Relaxed point defects in C2B5N5 (Pmma)

Each is one defect in a periodic cell, named by the atoms that it adds and removes. Nearby atoms may have rearranged, and its site needn't be the most stable one. Unless it was free, the lattice is the bulk crystal's, which may come from another functional.

C in place of one N atom (B240C97N239, charge -1), relaxed in r2SCAN+rVV10:
576
Lattice="-13.144 0 8.6348 -13.144 0 -8.6348 0 -22.4636 0" pbc="T T T"
C -11.509 -0.02 -7.271
C -11.516 -20.016 -7.184
N -11.515 -17.461 -7.178
N -11.509 -14.968 -7.183
N -11.505 -12.472 -7.187
N -11.505 -9.975 -7.189
N -11.504 -7.476 -7.189
N -11.504 -4.973 -7.188
N -11.505 -2.466 -7.193
C -11.512 -21.256 -6.523
B -14.774 -18.753 -6.501
B -14.785 -16.244 -6.491
B -11.512 -16.225 -6.464
B -14.79 -13.738 -6.489
B -11.507 -13.724 -6.466
B -14.791 -11.233 -6.488
B -11.505 -11.225 -6.469
B -14.79 -8.729 -6.488
B -11.504 -8.725 -6.47
B -14.79 -6.224 -6.489
B -11.504 -6.223 -6.469
B -14.789 -3.715 -6.497
B -11.504 -3.718 -6.46
C -11.506 -1.222 -6.531
C -14.789 -21.252 -6.429
B -11.517 -18.726 -6.441
C -14.791 -1.214 -6.429
N -14.791 -20.014 -5.768
N -14.784 -17.498 -5.773
N -14.79 -14.989 -5.772
N -14.792 -12.484 -5.77
N -14.791 -9.981 -5.77
N -14.791 -7.478 -5.77
N -14.791 -4.969 -5.772
N -14.793 -2.455 -5.766
C -14.791 -0.002 -5.683
C -18.08 -21.252 -5.113
C -11.512 -21.261 -5.095
C -18.079 -1.212 -5.113
C -11.506 -1.219 -5.112
N -18.08 -18.72 -5.019
N -11.516 -18.698 -4.991
N -18.079 -16.23 -5.022
N -11.511 -16.215 -5.017
N -18.078 -13.733 -5.023
N -11.507 -13.722 -5.024
N -18.078 -11.232 -5.024
N -11.505 -11.225 -5.028
N -18.077 -8.732 -5.024
N -11.504 -8.729 -5.029
N -18.077 -6.234 -5.023
N -11.504 -6.234 -5.028
N -18.077 -3.744 -5.02
N -11.504 -3.748 -5.024
C -18.08 0 -4.408
C -11.508 -0.002 -4.399
B -18.08 -19.974 -4.318
B -14.786 -19.975 -4.32
B -11.513 -19.968 -4.317
B -8.237 -19.974 -4.32
B -18.08 -17.477 -4.302
B -14.785 -17.479 -4.335
B -11.512 -17.465 -4.29
B -8.237 -17.479 -4.336
B -18.078 -14.983 -4.304
B -14.789 -14.984 -4.332
B -11.508 -14.974 -4.304
B -8.228 -14.984 -4.333
B -18.078 -12.483 -4.305
B -14.791 -12.484 -4.33
B -11.506 -12.475 -4.307
B -8.223 -12.484 -4.331
B -18.077 -9.982 -4.305
B -14.791 -9.983 -4.33
B -11.505 -9.977 -4.309
B -8.221 -9.983 -4.33
B -18.077 -7.482 -4.305
B -14.79 -7.483 -4.33
B -11.505 -7.48 -4.31
B -8.22 -7.483 -4.331
B -18.077 -4.987 -4.303
B -14.789 -4.988 -4.332
B -11.504 -4.986 -4.308
B -8.221 -4.987 -4.333
B -18.078 -2.491 -4.319
B -14.789 -2.492 -4.317
B -11.505 -2.488 -4.323
B -8.224 -2.491 -4.318
C -14.792 -0.001 -4.229
C -8.226 -0.001 -4.229
N -14.791 -18.721 -3.616
N -8.232 -18.721 -3.617
N -14.79 -16.231 -3.613
N -8.229 -16.231 -3.614
N -14.791 -13.733 -3.612
N -8.223 -13.734 -3.613
N -14.791 -11.233 -3.611
N -8.22 -11.233 -3.612
N -14.791 -8.733 -3.611
N -8.219 -8.733 -3.612
N -14.791 -6.235 -3.612
N -8.22 -6.235 -3.612
N -14.79 -3.746 -3.615
N -8.221 -3.745 -3.616
C -14.793 -21.253 -3.523
C -8.227 -21.253 -3.524
C -14.793 -1.213 -3.522
C -8.222 -1.212 -3.523
C -18.081 0 -2.953
C -4.936 0 -2.953
N -18.083 -20.012 -2.868
N -11.51 -20.008 -2.858
N -4.938 -20.012 -2.869
N -18.082 -17.497 -2.863
N -4.939 -17.497 -2.863
N -18.08 -14.988 -2.864
N -11.507 -14.979 -2.861
N -4.937 -14.988 -2.864
N -18.078 -12.484 -2.865
N -11.505 -12.477 -2.866
N -4.935 -12.484 -2.865
N -18.078 -9.981 -2.865
N -11.505 -9.976 -2.869
N -4.934 -9.981 -2.865
N -18.077 -7.477 -2.864
N -11.504 -7.474 -2.869
N -4.932 -7.477 -2.865
N -18.077 -4.968 -2.863
N -11.505 -4.967 -2.867
N -4.933 -4.968 -2.864
N -18.079 -2.453 -2.869
N -11.505 -2.453 -2.867
N -4.934 -2.453 -2.869
C -11.507 -0.001 -2.945
N -11.509 -17.484 -2.849
C -18.083 -21.251 -2.207
C -4.936 -21.251 -2.207
C -11.508 -21.248 -2.202
B -21.378 -18.751 -2.18
B -14.791 -18.751 -2.183
B -8.229 -18.751 -2.184
B -21.371 -16.243 -2.173
B -14.791 -16.243 -2.174
B -8.226 -16.243 -2.175
B -21.366 -13.737 -2.172
B -14.791 -13.737 -2.172
B -8.223 -13.737 -2.173
B -21.365 -11.233 -2.171
B -14.791 -11.233 -2.171
B -8.221 -11.233 -2.172
B -21.364 -8.729 -2.171
B -14.79 -8.729 -2.171
B -11.505 -8.725 -2.151
B -8.22 -8.729 -2.171
B -21.365 -6.223 -2.172
B -14.79 -6.224 -2.172
B -11.504 -6.22 -2.15
B -8.22 -6.223 -2.173
B -21.367 -3.713 -2.18
B -14.79 -3.715 -2.18
B -8.221 -3.714 -2.181
C -18.08 -1.213 -2.207
C -11.506 -1.213 -2.203
C -4.934 -1.213 -2.207
C -21.375 -21.251 -2.111
C -14.794 -21.252 -2.113
C -8.225 -21.252 -2.114
B -18.084 -18.75 -2.137
B -4.938 -18.75 -2.137
B -11.509 -18.745 -2.133
B -18.082 -16.242 -2.145
B -11.508 -16.233 -2.139
B -4.937 -16.242 -2.145
B -18.079 -13.736 -2.146
B -11.506 -13.729 -2.146
B -4.935 -13.736 -2.146
B -18.078 -11.233 -2.147
B -11.505 -11.227 -2.15
B -4.934 -11.233 -2.147
B -18.077 -8.729 -2.146
B -4.933 -8.729 -2.147
B -18.077 -6.223 -2.146
B -4.932 -6.223 -2.146
B -18.078 -3.714 -2.138
B -11.505 -3.711 -2.141
B -4.933 -3.714 -2.138
C -21.37 -1.212 -2.111
C -14.793 -1.214 -2.112
C -8.221 -1.213 -2.113
N -21.379 -20.012 -1.45
N -8.224 -20.012 -1.451
N -21.372 -17.497 -1.457
N -14.794 -17.497 -1.456
N -8.225 -17.497 -1.456
N -21.367 -14.988 -1.455
N -14.793 -14.989 -1.454
N -8.222 -14.989 -1.455
N -21.365 -12.484 -1.453
N -14.792 -12.484 -1.453
N -8.221 -12.485 -1.454
N -21.364 -9.981 -1.453
N -14.791 -9.981 -1.453
N -8.22 -9.981 -1.453
N -21.363 -7.477 -1.453
N -14.79 -7.477 -1.453
N -8.219 -7.477 -1.454
N -21.364 -4.968 -1.455
N -14.791 -4.969 -1.454
N -8.22 -4.968 -1.455
N -14.795 -20.013 -1.45
N -21.367 -2.453 -1.45
N -14.793 -2.454 -1.449
N -8.219 -2.453 -1.45
C -21.372 0 -1.365
C -14.794 -0.001 -1.366
C -8.221 -0.001 -1.367
C -24.653 -21.254 -0.814
C -18.084 -21.252 -0.796
C -11.507 -21.25 -0.789
C -4.935 -21.252 -0.796
C -24.649 -1.217 -0.802
C -18.081 -1.212 -0.796
C -11.505 -1.212 -0.792
C -4.934 -1.212 -0.796
N -24.657 -18.698 -0.729
N -18.086 -18.72 -0.702
N -11.508 -18.716 -0.697
N -4.937 -18.72 -0.702
N -24.653 -16.216 -0.71
N -18.083 -16.23 -0.705
N -11.507 -16.222 -0.699
N -4.936 -16.23 -0.705
N -24.65 -13.723 -0.711
N -18.08 -13.733 -0.706
N -11.506 -13.725 -0.706
N -4.935 -13.733 -0.706
N -24.648 -11.226 -0.712
N -18.078 -11.232 -0.706
N -11.505 -11.227 -0.709
N -4.934 -11.232 -0.706
N -24.648 -8.729 -0.713
N -18.077 -8.732 -0.706
N -11.504 -8.728 -0.71
N -4.933 -8.732 -0.706
N -24.648 -6.236 -0.713
N -18.077 -6.234 -0.706
N -11.504 -6.232 -0.71
N -4.932 -6.234 -0.706
N -24.648 -3.749 -0.711
N -18.078 -3.744 -0.702
N -11.504 -3.744 -0.704
N -4.932 -3.744 -0.703
C -24.651 -0.002 -0.09
C -18.083 0 -0.09
C -11.506 0.001 -0.087
C -4.934 0 -0.09
B -24.658 -19.968 -0.026
B -21.391 -19.973 0.001
B -18.087 -19.974 -0.001
B -14.794 -19.974 -0.001
B -11.508 -19.971 0.002
B -8.224 -19.974 -0.002
B -4.934 -19.974 -0.001
B -1.633 -19.974 0.002
B -24.657 -17.471 0.015
B -21.379 -17.479 -0.016
B -18.086 -17.477 0.015
B -14.794 -17.478 -0.017
B -11.507 -17.473 0.017
B -8.224 -17.478 -0.018
B -4.935 -17.477 0.015
B -1.644 -17.479 -0.015
B -24.652 -14.974 0.011
B -21.371 -14.984 -0.014
B -18.082 -14.983 0.013
B -14.793 -14.983 -0.014
B -11.506 -14.975 0.015
B -8.222 -14.983 -0.015
B -4.934 -14.983 0.013
B -1.646 -14.984 -0.014
B -24.649 -12.476 0.007
B -21.366 -12.484 -0.013
B -18.079 -12.483 0.013
B -14.791 -12.483 -0.013
B -11.505 -12.477 0.011
B -8.221 -12.484 -0.014
B -4.934 -12.483 0.012
B -1.647 -12.484 -0.013
B -24.649 -9.978 0.006
B -21.365 -9.983 -0.013
B -18.078 -9.982 0.012
B -14.791 -9.983 -0.013
B -11.505 -9.977 0.008
B -8.22 -9.983 -0.013
B -4.933 -9.982 0.012
B -1.647 -9.983 -0.012
B -24.648 -7.481 0.006
B -21.364 -7.483 -0.013
B -18.077 -7.482 0.013
B -14.79 -7.483 -0.013
B -11.504 -7.479 0.008
B -8.22 -7.483 -0.013
B -4.932 -7.482 0.013
B -1.646 -7.483 -0.013
B -24.648 -4.988 0.008
B -21.366 -4.987 -0.015
B -18.078 -4.987 0.014
B -14.79 -4.988 -0.015
B -11.504 -4.985 0.011
B -8.22 -4.987 -0.015
B -4.932 -4.987 0.014
B -1.645 -4.988 -0.015
B -24.649 -2.494 -0.008
B -21.37 -2.49 0.001
B -18.08 -2.491 -0.001
B -14.791 -2.491 0
B -11.504 -2.49 -0.002
B -8.221 -2.491 0
B -4.932 -2.491 -0.002
B -1.643 -2.491 0.001
C -21.374 0 0.091
C -14.795 -0.001 0.089
C -8.22 -0.001 0.088
C -1.644 0 0.091
N -21.375 -18.72 0.7
N -14.795 -18.721 0.701
N -8.223 -18.721 0.7
N -1.651 -18.72 0.7
N -21.373 -16.23 0.703
N -14.794 -16.231 0.704
N -8.221 -16.231 0.703
N -1.648 -16.23 0.704
N -21.367 -13.733 0.705
N -14.792 -13.733 0.705
N -8.22 -13.733 0.704
N -1.648 -13.733 0.705
N -21.365 -11.233 0.706
N -14.791 -11.233 0.706
N -8.22 -11.233 0.705
N -1.648 -11.233 0.706
N -21.364 -8.733 0.706
N -14.791 -8.733 0.706
N -8.219 -8.732 0.706
N -1.647 -8.733 0.706
N -21.364 -6.235 0.705
N -14.79 -6.235 0.705
N -8.219 -6.235 0.705
N -1.646 -6.235 0.705
N -21.365 -3.745 0.702
N -14.79 -3.745 0.702
N -8.219 -3.745 0.701
N -1.646 -3.746 0.702
C -21.376 -21.253 0.795
C -14.795 -21.253 0.794
C -8.22 -21.253 0.794
C -1.645 -21.253 0.795
C -21.369 -1.213 0.795
C -14.793 -1.213 0.795
C -8.219 -1.212 0.794
C -1.646 -1.213 0.795
N -18.086 -20.012 1.449
N -4.935 -20.012 1.449
N -11.504 -9.977 1.448
N -11.504 -7.474 1.448
N -18.08 -2.453 1.449
N -11.504 -2.454 1.447
N -4.933 -2.453 1.448
C -18.083 0 1.365
C -11.505 0.001 1.366
C -4.934 0 1.365
N -11.507 -20.009 1.451
N -18.086 -17.497 1.455
N -11.507 -17.492 1.455
N -4.935 -17.497 1.454
N -18.082 -14.988 1.454
N -11.506 -14.98 1.454
N -4.934 -14.988 1.453
N -18.079 -12.484 1.453
N -11.505 -12.478 1.451
N -4.934 -12.484 1.453
N -18.078 -9.981 1.452
N -4.933 -9.981 1.452
N -18.077 -7.477 1.453
N -4.933 -7.477 1.453
N -18.077 -4.968 1.454
N -11.504 -4.967 1.45
N -4.932 -4.968 1.454
C -18.085 -21.251 2.111
C -11.506 -21.25 2.112
C -4.935 -21.251 2.111
B -21.394 -18.753 2.134
B -14.793 -18.751 2.136
B -8.223 -18.751 2.135
B -21.38 -16.244 2.143
B -14.793 -16.243 2.144
B -8.222 -16.243 2.143
B -21.37 -13.738 2.145
B -14.792 -13.737 2.145
B -8.221 -13.737 2.145
B -21.366 -11.234 2.146
B -14.791 -11.233 2.146
B -8.22 -11.233 2.146
B -21.364 -8.729 2.146
B -14.79 -8.729 2.146
B -8.22 -8.729 2.146
B -21.364 -6.223 2.145
B -14.79 -6.223 2.145
B -8.22 -6.223 2.145
B -21.366 -3.714 2.137
B -14.79 -3.714 2.137
B -8.22 -3.714 2.137
C -18.081 -1.213 2.111
C -11.505 -1.213 2.11
C -4.934 -1.213 2.11
C -21.376 -21.251 2.206
C -14.794 -21.252 2.206
C -8.221 -21.252 2.205
B -18.087 -18.75 2.18
B -4.934 -18.75 2.18
B -11.507 -18.747 2.181
B -18.084 -16.242 2.172
B -11.506 -16.236 2.171
B -4.934 -16.242 2.172
B -18.081 -13.736 2.171
B -11.505 -13.729 2.17
B -4.934 -13.736 2.171
B -18.078 -11.233 2.171
B -11.505 -11.227 2.167
B -4.933 -11.233 2.171
B -18.077 -8.729 2.171
B -11.504 -8.725 2.166
B -4.933 -8.729 2.171
B -18.077 -6.223 2.172
B -11.504 -6.221 2.167
B -4.932 -6.223 2.172
B -18.078 -3.714 2.18
B -11.504 -3.714 2.176
B -4.932 -3.714 2.18
C -21.369 -1.213 2.206
C -14.792 -1.213 2.206
C -8.22 -1.213 2.205
N -21.377 -20.013 2.867
N -14.794 -20.012 2.867
N -8.222 -20.012 2.867
N -21.384 -17.498 2.861
N -14.794 -17.497 2.862
N -8.222 -17.497 2.861
N -21.372 -14.989 2.863
N -14.793 -14.988 2.863
N -8.22 -14.989 2.862
N -21.366 -12.485 2.864
N -14.792 -12.484 2.864
N -8.22 -12.484 2.864
N -21.364 -9.982 2.865
N -14.791 -9.981 2.864
N -8.22 -9.981 2.864
N -21.363 -7.477 2.864
N -14.79 -7.477 2.864
N -8.219 -7.477 2.864
N -21.364 -4.969 2.863
N -14.79 -4.968 2.863
N -8.219 -4.968 2.862
N -21.364 -2.454 2.868
N -14.791 -2.453 2.868
N -8.22 -2.453 2.868
C -21.371 -0.001 2.951
C -14.793 -0.001 2.952
C -8.221 0 2.951
C -18.084 -21.252 3.522
C -11.506 -21.252 3.52
C -18.08 -1.212 3.522
C -11.505 -1.214 3.518
N -18.086 -18.72 3.615
N -11.507 -18.715 3.612
N -18.084 -16.23 3.612
N -11.506 -16.221 3.607
N -18.08 -13.733 3.612
N -11.505 -13.725 3.609
N -18.078 -11.232 3.611
N -11.504 -11.227 3.607
N -18.077 -8.732 3.611
N -11.504 -8.729 3.606
N -18.077 -6.234 3.612
N -11.504 -6.234 3.606
N -18.077 -3.744 3.615
N -11.504 -3.746 3.61
C -18.081 0 4.227
C -11.505 -0.002 4.225
B -18.084 -19.974 4.316
B -14.79 -19.974 4.318
B -11.507 -19.971 4.316
B -8.227 -19.974 4.317
B -18.085 -17.477 4.332
B -14.792 -17.478 4.302
B -11.507 -17.47 4.326
B -8.225 -17.478 4.301
B -18.082 -14.983 4.331
B -14.792 -14.983 4.303
B -11.505 -14.976 4.328
B -8.222 -14.983 4.303
B -18.079 -12.483 4.33
B -14.791 -12.483 4.304
B -11.505 -12.476 4.326
B -8.221 -12.484 4.304
B -18.078 -9.982 4.33
B -14.79 -9.982 4.305
B -11.504 -9.978 4.325
B -8.22 -9.983 4.305
B -18.077 -7.482 4.33
B -14.79 -7.483 4.304
B -11.504 -7.481 4.324
B -8.22 -7.482 4.304
B -18.077 -4.987 4.332
B -14.789 -4.987 4.303
B -11.504 -4.987 4.327
B -8.22 -4.987 4.302
B -18.078 -2.491 4.316
B -14.789 -2.491 4.318
B -11.504 -2.492 4.313
B -8.222 -2.49 4.318
C -14.791 -0.001 4.407
C -8.224 0 4.407
N -14.792 -18.721 5.018
N -8.227 -18.721 5.018
N -14.793 -16.231 5.021
N -8.223 -16.231 5.021
N -14.792 -13.733 5.022
N -8.221 -13.733 5.022
N -14.791 -11.233 5.023
N -8.22 -11.233 5.023
N -14.79 -8.732 5.023
N -8.219 -8.732 5.023
N -14.79 -6.235 5.022
N -8.22 -6.235 5.022
N -14.789 -3.745 5.019
N -8.22 -3.744 5.019
C -14.79 -21.253 5.112
C -8.226 -21.253 5.112
C -14.79 -1.213 5.113
C -8.223 -1.212 5.112
C -11.506 -0.005 5.673
N -11.508 -20.009 5.758
N -11.507 -17.483 5.759
N -11.506 -14.978 5.766
N -11.505 -12.477 5.765
N -11.504 -9.977 5.764
N -11.504 -7.476 5.764
N -11.504 -4.97 5.765
N -11.504 -2.458 5.759
C -11.508 -21.258 6.418
C -11.505 -1.216 6.425
C -14.787 -21.251 6.524
B -14.787 -18.751 6.455
B -11.509 -18.738 6.489
B -14.791 -16.243 6.462
B -11.508 -16.234 6.487
B -14.791 -13.737 6.463
B -11.506 -13.729 6.485
B -14.791 -11.233 6.464
B -11.505 -11.227 6.483
B -14.79 -8.729 6.464
B -11.504 -8.726 6.482
B -14.789 -6.223 6.463
B -11.504 -6.223 6.483
B -14.787 -3.714 6.455
B -11.504 -3.715 6.49
C -14.788 -1.213 6.524
N -14.786 -20.012 7.185
N -14.793 -17.497 7.178
N -14.793 -14.988 7.18
N -14.792 -12.484 7.182
N -14.791 -9.981 7.182
N -14.79 -7.477 7.182
N -14.789 -4.969 7.18
N -14.789 -2.454 7.185
C -14.787 -0.001 7.27
